Relaxed structures from a DFT study of the asymmetric 44.4° grain boundary (1 -11 5)/(-1 -1 1) (Σ21) in L12 Al3Sc

They can include metastable forms and reference structures, such as a clean host or a free molecule. Learned potentials proposed many of the starting structures, and made any amorphous part.

A form of the boundary (291 Al and 97 Sc atoms), relaxed in r2SCAN:
388
Lattice="10.0101 0 0.0048 5.0051 20.2277 0.0112 1.7273 -1.0568 33.4898" pbc="T T T"
Al 11.683 11.971 0.135
Al 4.163 1.856 0.205
Sc 9.173 1.861 0.212
Al 6.677 11.977 0.155
Al 5.005 15.685 0.448
Al 10.018 15.689 0.436
Al 2.499 5.579 0.564
Sc 7.506 5.566 0.563
Al 8.337 19.409 0.838
Al 13.35 19.4 0.833
Sc 5.841 9.292 0.856
Al 10.841 9.277 0.867
Sc 4.176 13.003 1.144
Al 9.193 12.999 1.126
Al 1.669 2.892 1.239
Al 6.671 2.891 1.226
Al 7.497 16.729 1.476
Sc 12.513 16.716 1.478
Al 5 6.609 1.586
Al 10.017 6.604 1.586
Al 0.834 0.209 1.867
Sc 5.845 0.211 1.867
Al 3.338 10.32 1.85
Al 8.357 10.308 1.852
Al 6.677 14.04 2.137
Al 11.691 14.023 2.143
Sc 4.162 3.929 2.26
Al 9.185 3.921 2.257
Al 7.531 7.637 2.543
Al 5.008 17.755 2.483
Al 10.009 17.763 2.486
Sc 2.495 7.65 2.586
Sc 10.861 11.325 2.846
Al 3.331 1.241 2.909
Al 8.353 1.238 2.908
Al 5.831 11.353 2.855
Sc 9.193 15.075 3.101
Al 4.167 15.053 3.16
Al 6.67 4.94 3.282
Al 1.662 4.969 3.313
Sc 7.493 18.791 3.544
Al 12.491 18.773 3.529
Al 4.986 8.665 3.578
Al 10.024 8.642 3.699
Al 8.361 12.352 3.801
Al 5.844 2.283 3.948
Al 3.344 12.378 3.865
Sc 0.837 2.269 3.982
Al 6.672 16.133 4.176
Al 11.661 16.101 4.171
Al 4.115 5.991 4.32
Sc 9.173 5.968 4.283
Sc 7.487 9.686 4.516
Al 12.54 9.71 4.613
Al 10.004 19.824 4.589
Al 14.988 19.799 4.556
Al 10.852 13.367 4.84
Sc 5.863 13.455 4.844
Al 3.354 3.301 4.97
Al 8.348 3.297 4.965
Al 6.666 7.039 5.12
Sc 14.153 17.102 5.121
Al 9.192 17.171 5.168
Al 11.613 7.043 5.427
Al 2.48 0.571 5.586
Sc 7.507 0.568 5.578
Al 10.019 10.656 5.627
Al 4.982 10.765 5.556
Al 8.418 14.497 5.607
Al 13.318 14.431 5.849
Sc 5.805 4.345 6.034
Al 10.849 4.384 6.092
Al 11.609 18.164 6.325
Sc 4.198 8.064 6.37
Al 7.593 11.651 6.429
Al 6.544 18.24 6.378
Al 5.021 1.64 6.612
Sc 12.527 11.803 6.657
Sc 10.755 15.398 6.844
Al 10.012 1.442 6.852
Sc 9.043 8.048 7.034
Al 8.493 5.177 7.128
Al 3.178 5.359 7.074
Al 5.606 15.58 7.082
Al 11.665 9.115 7.223
Al 14.15 19.076 7.254
Sc 9.142 19.251 7.279
Al 6.475 9.437 7.373
Al 9.888 12.672 7.408
Al 7.605 2.639 7.463
Al 5.053 12.787 7.5
Sc 2.544 2.534 7.558
Al 6.309 6.674 7.637
Al 8.198 16.567 7.635
Al 13.153 16.583 7.661
Al 7.489 13.859 7.774
Al 3.437 9.651 9.238
Sc 10.864 5.211 9.336
Al 3.384 6.875 9.319
Al 8.326 0.875 9.424
Al 10.629 2.357 9.54
Al 10.764 8.106 9.544
Sc 5.946 19.747 9.464
Al 10.935 19.664 9.548
Al 3.469 0.757 9.584
Sc 5.765 2.34 9.555
Al 3.478 4.067 9.62
Al 8.339 6.697 9.577
Al 8.352 9.602 9.567
Sc 10.906 10.984 9.596
Al 5.882 11.084 9.637
Al 13.412 12.475 9.592
Al 10.957 13.91 9.558
Sc 10.918 16.822 9.646
Al 8.299 3.838 9.675
Al 5.822 5.277 9.73
Al 5.901 16.831 9.667
Al 13.464 18.25 9.735
Sc 5.866 8.227 9.815
Al 8.427 12.425 9.753
Al 13.436 15.315 9.827
Al 8.394 18.235 9.797
Sc 5.909 13.974 9.939
Al 8.514 15.24 9.884
Al 5.021 0.895 11.943
Al 10.023 0.934 11.902
Sc 2.522 2.373 11.856
Al 10.033 3.827 11.909
Al 2.5 5.285 11.889
Al 10.055 6.679 11.924
Sc 12.546 8.182 11.888
Al 7.508 2.365 11.952
Al 5.028 3.808 11.99
Sc 7.527 5.281 12.022
Al 5.015 6.722 12.014
Al 7.575 8.16 12.021
Al 10.046 9.585 11.968
Sc 7.545 11.03 12.039
Al 12.552 11.03 11.993
Al 10.072 12.481 12.017
Al 10.067 18.256 12.033
Al 15.072 18.286 12.002
Al 7.53 19.707 11.991
Sc 12.539 19.717 12.006
Al 5.034 9.616 12.065
Al 5.046 12.46 12.103
Sc 12.578 13.9 12.056
Al 5.051 15.412 12.13
Al 10.104 15.364 12.094
Sc 7.563 16.79 12.106
Al 12.557 16.811 12.066
Al 7.572 13.907 12.173
Al 1.698 0.934 14.317
Al 6.698 0.93 14.346
Al 4.182 2.364 14.311
Sc 9.2 2.369 14.313
Al 6.692 3.805 14.34
Al 11.7 3.816 14.276
Sc 4.187 5.261 14.335
Al 9.219 5.256 14.325
Al 11.707 6.706 14.3
Al 11.709 9.592 14.341
Al 6.694 6.718 14.365
Sc 9.218 8.143 14.355
Al 4.191 8.151 14.357
Al 6.707 9.591 14.398
Sc 4.199 11.036 14.411
Al 9.226 11.032 14.39
Al 6.723 12.474 14.45
Al 11.724 12.468 14.399
Sc 9.243 13.923 14.439
Al 14.232 13.931 14.446
Al 11.739 15.371 14.436
Al 9.239 16.819 14.427
Sc 14.231 16.837 14.43
Al 6.72 18.272 14.411
Al 11.722 18.269 14.403
Sc 9.213 19.707 14.375
Al 14.222 19.716 14.361
Al 6.726 15.376 14.464
Sc 0.872 -0.521 16.745
Al 5.877 -0.521 16.745
Al 3.369 0.916 16.719
Al 8.374 0.923 16.716
Sc 5.86 2.364 16.698
Al 10.873 2.365 16.683
Al 3.36 3.807 16.684
Al 8.372 3.806 16.693
Al 5.862 5.259 16.7
Sc 10.878 5.258 16.669
Al 3.367 6.702 16.707
Al 8.372 6.703 16.708
Sc 5.871 8.15 16.745
Al 10.884 8.149 16.713
Al 3.374 9.593 16.745
Al 8.379 9.593 16.745
Sc 10.888 11.036 16.744
Al 5.875 11.036 16.776
Al 8.386 12.482 16.782
Al 13.392 12.483 16.782
Sc 5.881 13.927 16.82
Al 10.897 13.926 16.79
Al 8.387 15.38 16.797
Al 13.398 15.378 16.806
Al 5.885 16.821 16.807
Sc 10.898 16.821 16.791
Al 8.384 18.262 16.773
Al 13.389 18.27 16.771
Al 10.032 3.81 19.026
Al 2.526 5.255 19.043
Al 10.035 6.712 19.04
Al 2.536 -0.531 19.128
Sc 7.546 -0.522 19.115
Al 5.036 0.916 19.086
Al 10.038 0.913 19.078
Sc 2.528 2.348 19.059
Al 7.519 2.367 19.062
Al 5.019 3.814 19.053
Sc 7.515 5.262 19.051
Al 5.034 6.718 19.09
Sc 12.559 8.15 19.078
Al 7.533 8.153 19.1
Al 5.049 9.593 19.149
Al 10.051 9.594 19.092
Sc 7.54 11.042 19.134
Al 12.568 11.035 19.132
Al 10.064 12.468 19.124
Al 10.067 15.38 19.15
Al 10.06 18.255 19.143
Al 5.051 12.48 19.189
Al 7.539 13.93 19.164
Sc 12.572 13.925 19.154
Al 5.059 15.369 19.213
Sc 7.559 16.816 19.176
Al 12.576 16.821 19.178
Al 15.06 18.252 19.172
Al 9.187 5.279 21.317
Al 4.201 2.375 21.424
Sc 9.195 2.395 21.384
Al 6.654 3.821 21.396
Al 11.708 3.774 21.359
Sc 4.18 5.285 21.434
Al 11.713 6.725 21.387
Al 11.724 9.57 21.424
Sc 4.22 -0.531 21.484
Al 9.228 -0.522 21.499
Al 1.687 0.9 21.487
Al 6.691 0.929 21.457
Al 6.687 6.704 21.472
Al 4.207 8.156 21.496
Sc 9.213 8.155 21.45
Al 6.712 9.601 21.522
Al 9.183 11.025 21.468
Al 11.744 12.463 21.475
Sc 9.231 13.904 21.468
Al 11.73 15.378 21.5
Al 9.25 16.82 21.538
Al 11.737 18.291 21.546
Sc 4.213 11.003 21.602
Al 6.704 12.507 21.565
Al 14.259 13.901 21.601
Al 6.725 15.359 21.58
Sc 14.237 16.813 21.633
Al 6.736 18.252 21.587
Al 8.245 3.945 23.606
Sc 10.849 5.211 23.551
Al 8.364 0.95 23.693
Al 3.322 3.871 23.663
Al 8.331 6.761 23.737
Sc 10.893 10.959 23.675
Al 3.294 0.935 23.755
Sc 5.841 2.364 23.844
Al 10.858 2.355 23.823
Al 10.937 13.908 23.759
Al 8.459 15.347 23.814
Al 5.824 -0.479 23.941
Al 5.801 5.276 23.932
Al 3.346 6.711 23.897
Al 10.876 8.102 23.852
Sc 5.853 8.201 23.894
Al 8.406 9.583 23.923
Al 5.995 11.08 23.945
Al 8.419 12.488 23.912
Al 13.281 15.118 23.87
Al 6.13 16.828 23.95
Sc 10.994 16.845 23.935
Al 13.289 18.428 23.906
Sc 10.813 -0.561 24.025
Al 8.433 18.311 24.066
Al 13.374 12.311 24.171
Sc 5.894 13.974 24.154
Al 13.321 9.535 24.252
Al 9.269 5.327 25.716
Al 3.606 2.602 25.829
Al 8.561 2.619 25.854
Al 10.45 12.511 25.853
Sc 14.215 16.651 25.932
Al 11.706 6.398 25.99
Al 9.153 16.546 26.026
Al 6.871 6.514 26.081
Al 10.284 9.749 26.117
Sc 7.617 -0.065 26.211
Al 2.608 0.109 26.236
Al 5.093 10.07 26.267
Al 11.153 3.606 26.407
Al 13.58 13.826 26.415
Al 8.266 14.008 26.362
Sc 7.715 11.137 26.456
Sc 6.004 3.787 26.646
Al 6.746 17.743 26.638
Sc 4.231 7.382 26.833
Al 11.738 17.545 26.878
Al 10.215 0.945 27.111
Al 9.165 7.534 27.06
Sc 12.561 11.121 27.12
Al 5.15 1.021 27.164
Al 5.91 14.802 27.398
Sc 10.953 14.84 27.456
Al 3.441 4.755 27.641
Al 8.341 4.688 27.883
Al 11.776 8.421 27.934
Al 6.739 8.53 27.862
Sc 9.251 18.617 27.911
Al 14.278 18.615 27.903
Al 5.146 12.143 28.063
Al 7.566 2.015 28.321
Sc 2.605 2.083 28.368
Al 10.093 12.146 28.369
Al 8.411 15.888 28.525
Al 13.405 15.885 28.519
Sc 10.896 5.731 28.646
Al 5.906 5.818 28.65
Al 1.77 -0.614 28.934
Al 6.754 -0.639 28.9
Al 4.218 9.476 28.877
Sc 9.271 9.499 28.974
Sc 7.586 13.218 29.206
Al 12.643 13.195 29.169
Al 5.098 3.085 29.318
Al 10.086 3.052 29.314
Al 10.915 16.903 29.541
Sc 15.922 16.916 29.508
Al 13.415 6.807 29.625
Al 8.398 6.834 29.688
Al 6.735 10.543 29.79
Sc 9.265 0.395 29.945
Al 11.773 10.52 29.911
Al 4.268 0.412 29.961
Al 10.088 14.245 30.207
Al 15.096 14.216 30.177
Al 12.592 4.133 30.33
Sc 7.565 4.111 30.389
Al 10.927 7.833 30.634
Sc 5.898 7.861 30.643
Al 8.406 17.948 30.581
Al 13.427 17.945 30.581
Al 9.228 11.549 30.946
Sc 14.264 11.535 30.904
Al 6.75 1.422 31.003
Al 11.75 1.431 31.006
Al 7.573 15.264 31.233
Sc 12.597 15.257 31.229
Al 5.067 5.163 31.346
Al 10.082 5.145 31.352
Al 8.402 8.878 31.638
Al 13.421 8.865 31.639
Sc 10.913 18.974 31.622
Al 15.925 18.976 31.622
Al 6.742 12.581 31.904
Al 11.758 12.577 31.903
Sc 4.246 2.47 32.011
Al 9.261 2.456 32.013
Sc 12.583 6.182 32.346
Al 10.087 16.295 32.263
Al 15.09 16.293 32.251
Al 7.565 6.186 32.364
Al 5.918 9.909 32.622
Sc 10.918 9.893 32.633
Al 3.408 -0.215 32.656
Al 8.421 -0.224 32.652
Sc 9.252 13.62 32.926
Al 14.26 13.607 32.926
Al 11.754 3.5 33.042
Al 6.741 3.496 33.053
Al 10.082 7.208 33.334
Sc 7.585 17.325 33.277
Al 12.596 17.33 33.284
Al 5.076 7.214 33.355

A form of the boundary (282 Al and 94 Sc atoms), relaxed in r2SCAN:
376
Lattice="10.0101 0 -0.004 5.0051 20.2277 0.0039 3.358 -0.6524 32.4791" pbc="T T T"
Sc 4.175 1.862 0.131
Al 9.174 1.852 0.143
Al 6.667 11.973 0.203
Al 11.679 11.973 0.197
Sc 2.515 5.574 0.44
Al 7.515 5.58 0.456
Al 10.004 15.684 0.546
Al 5 15.682 0.565
Al 5.838 9.29 0.848
Sc 10.854 9.298 0.82
Al 8.344 19.406 0.854
Al 13.34 19.397 0.862
Al 1.672 2.889 1.123
Al 6.67 2.885 1.147
Al 4.166 13.004 1.236
Sc 9.179 12.999 1.216
Al 5.007 6.613 1.483
Al 10.023 6.606 1.458
Sc 7.507 16.723 1.559
Al 12.5 16.711 1.584
Sc 0.834 0.203 1.848
Al 5.833 0.201 1.859
Al 3.341 10.321 1.889
Al 8.346 10.324 1.853
Sc 9.177 3.915 2.133
Al 4.167 3.921 2.153
Al 6.673 14.038 2.262
Al 11.683 14.037 2.273
Al 2.517 7.638 2.499
Sc 7.52 7.643 2.5
Al 10.009 17.749 2.586
Al 4.993 17.753 2.569
Al 3.337 1.247 2.837
Al 8.331 1.224 2.847
Sc 5.838 11.361 2.912
Al 10.864 11.352 2.904
Al 1.684 4.951 3.129
Al 6.669 4.953 3.152
Al 9.202 15.078 3.246
Sc 4.161 15.082 3.278
Al 10.054 8.667 3.481
Al 5.01 8.668 3.553
Al 7.491 18.784 3.571
Sc 12.496 18.758 3.585
Al 10.828 2.258 3.825
Sc 5.825 2.265 3.851
Al 8.346 12.381 3.938
Al 13.348 12.396 3.98
Al 9.18 5.956 4.121
Sc 4.167 5.973 4.182
Al 6.659 16.103 4.282
Al 11.676 16.077 4.434
Al 7.517 9.721 4.564
Sc 12.532 9.693 4.63
Al 9.999 19.821 4.581
Al 14.987 19.812 4.557
Al 8.319 3.289 4.82
Al 3.346 3.312 4.896
Al 5.794 13.421 4.991
Sc 10.847 13.383 4.958
Al 6.667 7.009 5.194
Al 11.701 6.991 5.166
Al 14.191 17.142 5.319
Sc 9.146 17.167 5.276
Sc 2.475 0.659 5.502
Al 7.484 0.609 5.551
Al 5.035 10.734 5.621
Al 10.036 10.725 5.61
Sc 10.835 4.312 5.761
Al 8.345 14.478 5.804
Al 5.837 4.362 5.857
Sc 9.237 7.992 6.04
Al 13.294 14.452 6.108
Al 4.194 7.984 6.231
Al 6.631 18.212 6.278
Al 11.629 18.095 6.427
Al 9.971 1.657 6.518
Al 4.942 1.644 6.593
Sc 7.497 11.769 6.679
Al 8.306 5.32 6.812
Al 12.532 11.794 6.769
Al 3.259 5.417 7.021
Sc 5.872 15.49 7.062
Al 6.747 9.07 7.209
Sc 14.145 19.243 7.333
Al 11.711 8.902 7.449
Al 9.138 19.31 7.369
Sc 7.462 2.653 7.513
Al 2.423 2.691 7.688
Sc 10.735 15.399 7.715
Al 10.153 12.537 7.812
Al 4.869 12.763 7.759
Al 10.875 6.321 7.856
Al 13.332 16.531 7.911
Sc 5.869 6.471 7.998
Al 8.211 16.833 8.02
Al 6.522 -0.008 8.088
Al 1.628 0.062 8.114
Al 9.272 9.956 8.11
Sc 4.255 9.936 8.22
Al 4.895 3.768 8.337
Al 9.925 3.84 8.314
Al 7.973 14.061 8.316
Al 8.517 7.379 8.55
Al 15.089 17.071 9.927
Sc 12.513 12.635 10.025
Al 5.033 14.284 10
Al 7.617 1.123 10.22
Sc 12.558 6.958 10.199
Al 12.307 9.789 10.213
Al 12.414 15.521 10.222
Al 10.005 17.01 10.227
Sc 12.533 18.411 10.218
Al 7.549 18.511 10.204
Al 15.067 19.893 10.229
Al 2.499 4.035 10.261
Sc 7.546 4.058 10.31
Sc 7.394 9.712 10.257
Al 9.941 11.244 10.344
Al 5.108 11.466 10.326
Al 9.983 14.1 10.256
Al 10.02 19.865 10.278
Al 10.049 5.554 10.387
Al 5.013 8.22 10.353
Al 10.012 8.423 10.448
Al 7.461 12.674 10.411
Sc 2.597 1.18 10.456
Al 5.175 2.373 10.487
Al 10.056 2.501 10.455
Al 4.969 5.426 10.497
Sc 7.518 15.639 10.467
Al 7.315 6.833 10.642
Sc 4.148 9.812 12.625
Al 11.665 11.239 12.606
Al 14.152 12.708 12.586
Al 11.696 14.096 12.603
Sc 14.188 15.598 12.558
Al 11.689 17.007 12.618
Al 14.187 18.45 12.624
Al 11.693 19.902 12.627
Sc 9.212 1.092 12.703
Al 6.718 2.551 12.731
Al 11.694 2.589 12.731
Al 9.185 3.995 12.72
Al 11.693 5.478 12.68
Al 4.153 6.902 12.705
Al 6.634 8.363 12.739
Al 11.682 8.352 12.676
Al 9.139 9.796 12.692
Al 6.669 11.225 12.689
Sc 9.169 12.7 12.705
Al 6.657 14.139 12.682
Al 9.216 15.58 12.68
Al 6.674 17.04 12.698
Sc 9.188 18.449 12.665
Al 6.696 19.894 12.683
Al 4.194 1.095 12.775
Sc 4.167 3.97 12.775
Al 6.667 5.39 12.804
Sc 9.165 6.894 12.801
Sc 10.849 9.796 15.043
Al 13.339 11.251 14.996
Sc 5.827 12.681 15.026
Al 10.86 12.681 15.012
Al 8.331 14.138 15.039
Al 13.349 14.131 14.982
Al 5.829 15.576 15.017
Sc 10.855 15.566 15.01
Al 8.341 17.013 15.04
Al 13.345 17.019 14.987
Al 10.856 18.457 15.029
Sc 15.848 18.468 15.018
Al 13.352 19.895 15.042
Sc 5.862 1.113 15.08
Al 10.86 1.125 15.082
Al 3.35 2.563 15.117
Al 8.357 2.561 15.091
Al 5.84 4 15.123
Sc 10.856 4.024 15.064
Al 3.345 5.458 15.101
Al 8.347 5.459 15.124
Sc 5.836 6.9 15.108
Al 10.856 6.905 15.087
Al 8.332 8.361 15.086
Al 13.353 8.357 15.058
Al 5.814 9.797 15.062
Al 8.335 11.239 15.054
Al 8.36 19.896 15.08
Al 5.021 -0.32 17.437
Al 10.013 -0.32 17.399
Al 10.032 2.562 17.439
Al 10.042 5.438 17.44
Al 10.038 8.336 17.425
Sc 7.525 9.78 17.436
Al 12.559 9.778 17.416
Al 5.021 11.218 17.421
Al 10.041 11.214 17.393
Al 7.517 12.67 17.392
Sc 12.537 12.675 17.371
Al 10.026 14.116 17.355
Al 15.028 14.117 17.378
Sc 7.518 15.552 17.415
Al 12.533 15.575 17.356
Al 10.016 17.015 17.388
Al 15.023 17.012 17.362
Al 7.513 18.45 17.397
Sc 12.511 18.462 17.399
Sc 2.526 1.107 17.461
Al 7.517 1.119 17.45
Al 5.028 2.556 17.492
Sc 7.518 4.009 17.469
Al 12.544 4 17.462
Al 5.024 5.445 17.497
Al 7.513 6.894 17.467
Sc 12.546 6.894 17.453
Al 5.034 8.325 17.483
Al 11.739 11.212 19.74
Sc 9.209 12.681 19.678
Al 11.706 14.185 19.675
Sc 14.206 15.605 19.704
Al 6.679 16.986 19.748
Al 11.655 17.024 19.748
Al 14.179 18.48 19.704
Al 11.677 -0.319 19.796
Sc 9.185 1.126 19.814
Al 11.699 2.535 19.781
Al 9.158 3.995 19.799
Al 11.717 5.436 19.797
Sc 9.204 6.875 19.774
Al 11.704 8.351 19.79
Al 9.234 9.779 19.787
Al 6.691 11.223 19.803
Al 14.221 12.673 19.774
Al 6.68 14.097 19.799
Al 9.188 15.58 19.759
Sc 9.161 18.483 19.776
Al 6.68 -0.326 19.852
Al 4.186 1.126 19.855
Al 6.684 2.568 19.861
Sc 4.185 3.977 19.921
Al 6.677 5.48 19.876
Al 4.221 6.867 19.893
Al 6.708 8.337 19.873
Sc 14.226 9.764 19.854
Al 11.058 12.742 21.837
Sc 10.855 3.936 22.012
Al 8.361 11.153 22.031
Al 13.405 14.149 21.982
Al 8.318 17.075 22.024
Al 13.198 17.202 21.992
Sc 15.776 18.395 22.023
Al 10.912 6.901 22.067
Al 8.432 8.331 22.135
Al 13.36 11.355 22.126
Al 8.324 14.021 22.092
Al 8.353 -0.289 22.201
Al 8.39 5.475 22.223
Al 13.265 8.11 22.153
Sc 10.979 9.863 22.222
Sc 10.827 15.517 22.169
Al 15.874 15.54 22.218
Al 3.306 -0.318 22.25
Al 10.825 1.064 22.275
Sc 5.84 1.164 22.261
Al 8.369 2.565 22.252
Al 5.959 4.054 22.257
Al 6.066 9.786 22.266
Sc 5.815 12.617 22.28
Al 10.756 18.452 22.259
Al 13.341 5.291 22.478
Sc 5.861 6.94 22.454
Al 3.284 2.505 22.551
Al 9.856 12.197 23.929
Al 13.478 15.808 24.141
Al 10.4 5.514 24.163
Al 8.448 15.735 24.165
Sc 14.118 9.639 24.259
Al 9.102 9.62 24.369
Al 16.746 19.513 24.365
Al 11.851 19.584 24.391
Al 10.162 2.742 24.459
Sc 12.504 13.105 24.481
Al 5.041 3.045 24.568
Al 7.498 13.254 24.623
Al 13.504 6.812 24.72
Al 8.221 7.038 24.667
Sc 7.638 4.176 24.764
Al 15.95 16.884 24.791
Al 6.662 10.674 25.03
Sc 10.912 16.922 24.966
Sc 4.228 0.333 25.146
Al 9.235 0.265 25.109
Al 11.626 10.506 25.27
Sc 12.501 4.086 25.416
Al 15.114 14.158 25.458
Al 5.842 7.781 25.71
Al 10.068 14.255 25.667
Sc 10.876 7.806 25.8
Al 13.431 17.931 25.886
Al 8.402 17.918 25.961
Al 6.745 1.48 26.052
Al 11.742 1.363 26.2
Al 14.18 11.591 26.248
Al 5.08 5.123 26.371
Sc 9.137 11.584 26.438
Al 12.537 15.213 26.622
Al 10.028 5.097 26.675
Sc 7.538 15.264 26.718
Al 13.338 8.841 26.858
Al 8.338 8.851 26.869
Al 10.889 18.967 26.928
Sc 15.899 18.916 26.977
Al 4.182 2.434 27.16
Sc 9.227 2.408 27.203
Al 6.672 12.584 27.313
Al 11.707 12.566 27.285
Sc 7.526 6.192 27.521
Al 12.58 6.154 27.488
Al 15.027 16.263 27.582
Al 10.054 16.286 27.659
Sc 5.841 9.882 27.849
Al 3.386 -0.237 27.922
Al 8.374 -0.246 27.898
Al 10.856 9.854 27.914
Al 6.697 3.499 28.045
Al 11.714 3.472 28.197
Sc 14.206 13.602 28.297
Al 9.193 13.619 28.358
Al 5.025 7.179 28.499
Al 10.027 7.195 28.541
Sc 12.548 17.31 28.628
Al 7.546 17.317 28.654
Sc 5.877 0.817 28.894
Al 10.882 0.791 28.908
Al 13.363 10.908 28.926
Al 8.319 10.909 28.998
Al 9.171 4.497 29.233
Sc 14.212 4.493 29.201
Al 11.704 14.622 29.327
Al 16.689 14.624 29.35
Al 7.509 8.223 29.575
Sc 12.535 8.215 29.567
Al 15.036 18.328 29.642
Al 10.042 18.351 29.632
Al 8.364 1.826 29.893
Al 13.381 1.823 29.91
Sc 10.853 11.932 29.979
Al 15.856 11.938 29.98
Al 6.69 5.538 30.206
Al 11.7 5.537 30.217
Sc 9.196 15.661 30.346
Al 14.206 15.654 30.326
Al 10.027 9.251 30.626
Al 15.032 9.255 30.59
Al 12.54 19.374 30.62
Sc 17.54 19.372 30.631
Al 5.873 2.865 30.895
Sc 10.866 2.853 30.92
Al 8.351 12.97 31.021
Al 13.366 12.962 30.996
Al 14.207 6.571 31.243
Sc 9.194 6.576 31.263
Al 11.703 16.69 31.332
Al 16.701 16.686 31.356
Al 5.033 0.178 31.617
Al 10.029 0.169 31.625
Al 12.535 10.285 31.631
Sc 7.519 10.277 31.659
Al 8.369 3.891 31.933
Al 13.373 3.893 31.914
Al 10.859 13.995 32.023
Sc 15.858 14.001 32.039
Al 6.695 7.602 32.282
Al 11.706 7.602 32.276
Al 9.199 17.723 32.336
Sc 14.198 17.713 32.348
